Relaxed surfaces of LiCsGe2 (Fd-3m)

Miller indices refer to the conventional cell with roughly a = 12.6 Å. A slab's termination, or an adsorbate's site, needn't be the most stable one. Unless it was free, the lattice is the bulk crystal's, which may come from another functional.

A (100) slab (8 Cs, 16 Ge and 8 Li atoms), relaxed in r2SCAN with the first 8 atoms held:
32
Lattice="8.9161 0 0 0 8.9161 0 0 0 28.9892" pbc="T T F"
Ge 2.229 3.165 13.833
Ge 2.229 5.751 13.833
Cs 0 0 14.495
Cs 4.458 0 14.495
Li 0 4.458 14.495
Li 4.458 4.458 14.495
Ge 6.687 3.165 15.156
Ge 6.687 5.751 15.156
Li 2.608 0 7.516
Cs 2.452 4.458 8.389
Ge 0.898 1.288 8.866
Ge 0.898 7.628 8.866
Ge 2.949 0 10.041
Ge 0.525 0 10.968
Li 2.07 2.14 11.348
Cs 6.704 2.424 11.255
Cs 6.704 6.492 11.255
Li 2.07 6.776 11.348
Ge 0.914 4.458 12.024
Ge 3.486 4.458 11.978
Ge 5.372 4.458 16.965
Ge 7.944 4.458 17.011
Li 6.528 2.14 17.641
Li 6.528 6.776 17.641
Cs 2.246 2.424 17.734
Cs 2.246 6.492 17.734
Ge 4.983 0 18.021
Ge 7.407 0 18.949
Ge 5.356 1.288 20.123
Ge 5.356 7.628 20.123
Cs 6.91 4.458 20.601
Li 7.066 0 21.474

A (100) slab (8 Cs, 16 Ge and 8 Li atoms), relaxed in r2SCAN:
32
Lattice="8.9161 0 0 0 8.9161 0 0 0 27.1601" pbc="T T F"
Ge 6.687 1.121 8.233
Ge 6.687 7.795 8.233
Li 0.091 0 8.832
Li 4.367 0 8.832
Cs 0.148 4.458 8.791
Cs 4.31 4.458 8.791
Ge 2.229 1.29 9.543
Ge 2.229 7.626 9.543
Ge 0.949 0 11.388
Ge 3.509 0 11.388
Li 2.229 2.236 12.024
Cs 6.687 2.218 11.981
Li 2.229 6.68 12.024
Cs 6.687 6.698 11.981
Ge 0.936 4.458 12.663
Ge 3.522 4.458 12.663
Ge 2.229 3.165 14.497
Ge 2.229 5.751 14.497
Li 0.007 4.458 15.136
Li 4.451 4.458 15.136
Cs 4.469 0 15.179
Cs 8.905 0 15.179
Ge 6.687 3.178 15.772
Ge 6.687 5.738 15.772
Ge 5.397 4.458 17.617
Ge 7.977 4.458 17.617
Li 6.687 2.32 18.328
Li 6.687 6.596 18.328
Cs 2.229 2.377 18.369
Cs 2.229 6.539 18.369
Ge 5.566 0 18.928
Ge 7.808 0 18.928

A (110) slab (12 Cs, 24 Ge and 12 Li atoms), relaxed in r2SCAN:
48
Lattice="8.9161 0 0 0 12.6092 0 0 0 29.7541" pbc="T T F"
Cs 6.687 2.402 7.952
Li 6.687 9.433 8.159
Ge 2.229 1.023 8.85
Ge 6.687 11.763 8.974
Li 0.151 12.547 10.104
Li 4.307 12.547 10.104
Ge 0.942 2.72 10.24
Ge 3.516 2.72 10.24
Ge 5.368 9.972 10.302
Ge 8.006 9.972 10.302
Cs 0.055 6.333 10.833
Cs 4.403 6.333 10.833
Ge 2.229 0.838 11.517
Ge 6.687 11.827 11.512
Cs 2.229 9.718 12.375
Cs 6.687 3.023 12.515
Li 2.229 3.221 12.561
Li 6.687 9.436 12.601
Ge 2.229 5.681 13.604
Ge 6.687 6.996 13.605
Cs 0.067 0.084 14.877
Cs 4.391 0.084 14.877
Ge 0.939 3.837 14.877
Ge 3.519 3.837 14.877
Li 0.016 6.351 14.877
Li 4.442 6.351 14.877
Ge 5.389 8.842 14.877
Ge 7.985 8.842 14.877
Ge 6.687 6.996 16.149
Ge 2.229 5.681 16.15
Cs 6.687 3.023 17.239
Li 2.229 3.221 17.193
Li 6.687 9.436 17.153
Cs 2.229 9.718 17.379
Ge 2.229 0.838 18.237
Ge 6.687 11.827 18.243
Cs 0.055 6.333 18.921
Cs 4.403 6.333 18.921
Ge 0.942 2.72 19.514
Ge 3.516 2.72 19.514
Ge 5.368 9.972 19.452
Ge 8.006 9.972 19.452
Li 0.151 12.547 19.65
Li 4.307 12.547 19.65
Ge 6.687 11.763 20.78
Ge 2.229 1.023 20.904
Li 6.687 9.433 21.595
Cs 6.687 2.402 21.803

A (210) slab (16 Cs, 32 Ge and 16 Li atoms), relaxed in r2SCAN:
64
Lattice="12.6092 0 0 -6.3046 14.0975 0 0 0 29.0678" pbc="T T F"
Li 3.06 8.25 7.951
Ge 0.777 8.548 8.921
Cs 2.049 3.657 9.33
Ge -2.056 12.314 9.464
Li 0.382 11.102 9.562
Ge 2.806 10.023 9.758
Cs 6.582 11.401 9.848
Ge -0.432 13.645 10.244
Ge -1.283 4.204 10.304
Ge 2.672 7.492 10.426
Cs 9.745 0.227 10.643
Li -0.228 6.705 10.585
Li 3.393 0.021 11.164
Ge 9.743 5.931 11.161
Ge 0.993 9.117 11.398
Cs 6.28 7.054 11.454
Ge 0.81 0.311 11.723
Cs -2.783 9.53 12.12
Ge 9.803 3.603 12.233
Li -0.222 2.768 12.302
Li 3.331 9.768 12.345
Ge 2.488 1.987 12.671
Ge -0.861 5.273 12.707
Cs 6.138 2.839 12.839
Ge 5.744 10.141 13.34
Ge -3.785 13.609 13.528
Cs 2.905 5.641 13.731
Li 6.347 12.685 13.684
Li 9.385 5.627 13.81
Cs 0.107 12.633 13.809
Ge 3.881 11.789 14.1
Ge 0.619 1.114 14.174
Ge 6.923 5.935 14.894
Ge 3.881 9.358 14.967
Li 3.08 1.422 15.257
Cs 9.21 1.408 15.337
Cs 0.107 8.514 15.259
Li 6.347 8.461 15.384
Ge 8.824 7.537 15.54
Ge 5.744 11.005 15.728
Cs -0.166 4.209 16.229
Ge 5.443 1.775 16.361
Ge 8.793 5.062 16.397
Li 3.331 11.378 16.723
Ge 3.498 3.446 16.835
Li 6.083 4.28 16.765
Cs -2.783 11.616 16.948
Ge 7.115 6.738 17.345
Cs 6.28 14.092 17.614
Ge 0.993 12.029 17.67
Ge 3.439 1.118 17.907
Li -2.911 7.028 17.904
Cs 3.441 6.822 18.425
Li 6.077 0.343 18.482
Ge 2.672 13.655 18.642
Ge 5.022 2.844 18.764
Ge -0.432 7.501 18.824
Cs 6.582 9.746 19.22
Ge 2.806 11.124 19.31
Li 0.382 10.044 19.505
Ge -2.056 8.832 19.604
Cs 8.354 3.391 19.738
Ge 0.777 12.598 20.147
Li 3.06 12.896 21.116

A (311) slab (12 Cs, 24 Ge and 12 Li atoms), relaxed in r2SCAN with the first 22 atoms held:
48
Lattice="8.9161 0 0 -4.458 14.7856 0 0 0 27.7855" pbc="T T F"
Ge -2.229 9.517 11.945
Li 2.229 0.672 11.992
Cs 6.687 0.672 11.992
Ge 2.229 6.613 12.039
Li 0 8.065 11.992
Li 4.458 8.065 11.992
Ge 2.229 8.953 13.142
Ge 0.936 2.406 13.541
Ge 3.522 2.406 13.541
Li 2.229 4.705 13.893
Cs 6.687 4.705 13.893
Cs 0 12.097 13.893
Cs 4.458 12.097 13.893
Ge 0.936 7.003 14.245
Ge 3.522 7.003 14.245
Ge 2.229 0.456 14.644
Ge 2.229 2.796 15.747
Li 0 1.344 15.794
Li 4.458 1.344 15.794
Cs -2.229 8.737 15.794
Li 2.229 8.737 15.794
Ge 2.229 14.678 15.841
Li -3.638 14.76 7.927
Ge -1.573 13.419 8.297
Cs 4.195 5.553 9.025
Ge 2.726 0.97 9.396
Cs 2.116 10.839 9.552
Ge -0.984 8.859 9.688
Ge 5.424 8.921 9.739
Li -2.191 11.338 9.901
Cs 0.448 4.075 10.265
Ge -3.365 13.8 10.3
Ge -0.789 13.723 10.642
Ge 6.705 7.068 11.009
Ge 6.704 2.109 17.231
Cs 4.452 5.226 17.245
Cs 0.385 5.515 17.393
Ge 3.6 10.222 17.429
Ge 1.053 10.008 17.918
Ge 3.53 14.743 18.013
Ge 0.89 14.771 18.001
Li 2.163 12.432 18.112
Cs -2.417 12.11 18.638
Ge 2.808 8.174 18.671
Cs 2.201 1.493 18.988
Li 6.675 1.301 19.697
Ge 2.921 10.496 19.835
Li 0.992 9.006 20.291

A (111) slab (24 Cs, 48 Ge and 24 Li atoms), relaxed in r2SCAN with the first 36 atoms held:
96
Lattice="15.4431 0 0 7.7215 13.3741 0 0 0 30.9399" pbc="T T F"
Ge 1.287 2.229 12.504
Ge 9.008 6.687 12.504
Ge 16.73 11.145 12.504
Ge 5.688 0.936 13.268
Ge 7.928 2.229 13.268
Ge 5.688 3.522 13.268
Ge 13.409 5.394 13.268
Ge 15.65 6.687 13.268
Ge 13.409 7.98 13.268
Ge 5.688 9.852 13.268
Ge 7.928 11.145 13.268
Ge 21.131 12.438 13.268
Cs 2.574 0 15.47
Cs 10.295 0 15.47
Li 6.435 2.229 15.47
Cs 14.156 2.229 15.47
Cs 2.574 4.458 15.47
Cs 10.295 4.458 15.47
Cs 6.435 6.687 15.47
Li 14.156 6.687 15.47
Cs 10.295 8.916 15.47
Cs 18.017 8.916 15.47
Li 6.435 11.145 15.47
Cs 14.156 11.145 15.47
Ge 7.181 0.936 17.672
Ge 4.941 2.229 17.672
Ge 7.181 3.522 17.672
Ge 14.903 5.394 17.672
Ge 12.663 6.687 17.672
Ge 14.903 7.98 17.672
Ge 7.181 9.852 17.672
Ge 20.384 11.145 17.672
Ge 7.181 12.438 17.672
Ge 11.582 2.229 18.436
Ge 3.861 6.687 18.436
Ge 11.582 11.145 18.436
Li 1.34 2.148 8.287
Li 8.912 6.693 8.287
Cs 20.489 8.988 8.639
Cs 12.982 13.322 8.639
Cs 8.987 2.25 8.712
Cs 5.073 4.446 8.694
Cs 9.035 11.075 8.694
Cs 20.619 13.366 8.712
Ge 17.496 9.977 10.268
Ge 15.335 11.225 10.268
Ge 2.095 0.868 10.444
Ge 15.27 2.166 10.376
Ge 2.036 3.48 10.381
Ge 9.684 5.391 10.376
Ge 7.426 6.706 10.444
Ge 9.717 7.961 10.381
Ge 17.526 12.523 10.415
Ge 14.168 6.707 11.128
Ge 6.434 2.221 11.175
Ge 21.871 11.141 11.175
Li 15.388 4.503 11.717
Li 11.649 6.662 11.717
Li 15.451 8.929 11.698
Cs 18.937 6.795 11.785
Cs 11.859 10.881 11.785
Li 3.87 2.23 11.885
Cs 11.704 2.44 11.859
Li 7.686 4.467 11.885
Li 7.718 8.924 11.885
Li 19.261 11.157 11.891
Li 7.747 13.348 11.885
Li 15.475 13.343 11.891
Li 9.001 2.227 19.147
Li 5.168 4.49 19.126
Li 16.746 6.652 19.13
Li 12.831 8.912 19.13
Li 20.553 8.915 19.125
Li 9.027 11.179 19.126
Li 12.887 13.341 19.125
Li 20.593 13.367 19.147
Li 12.874 4.466 19.152
Cs 16.584 2.24 19.522
Cs 9.09 6.566 19.522
Cs 16.8 11.267 19.514
Ge 6.471 2.227 19.751
Ge 14.136 6.653 19.759
Ge 21.858 11.176 19.751
Ge 10.829 0.925 20.521
Ge 13.086 2.228 20.521
Ge 10.829 3.531 20.521
Ge 3.139 5.41 20.641
Ge 5.332 6.697 20.629
Ge 18.555 7.955 20.625
Ge 10.837 9.882 20.641
Ge 13.054 11.131 20.625
Ge 10.855 12.424 20.629
Cs 4.289 2.226 22.389
Cs 15.229 8.545 22.393
Cs 7.505 9.286 22.389
Li 11.582 2.228 22.563
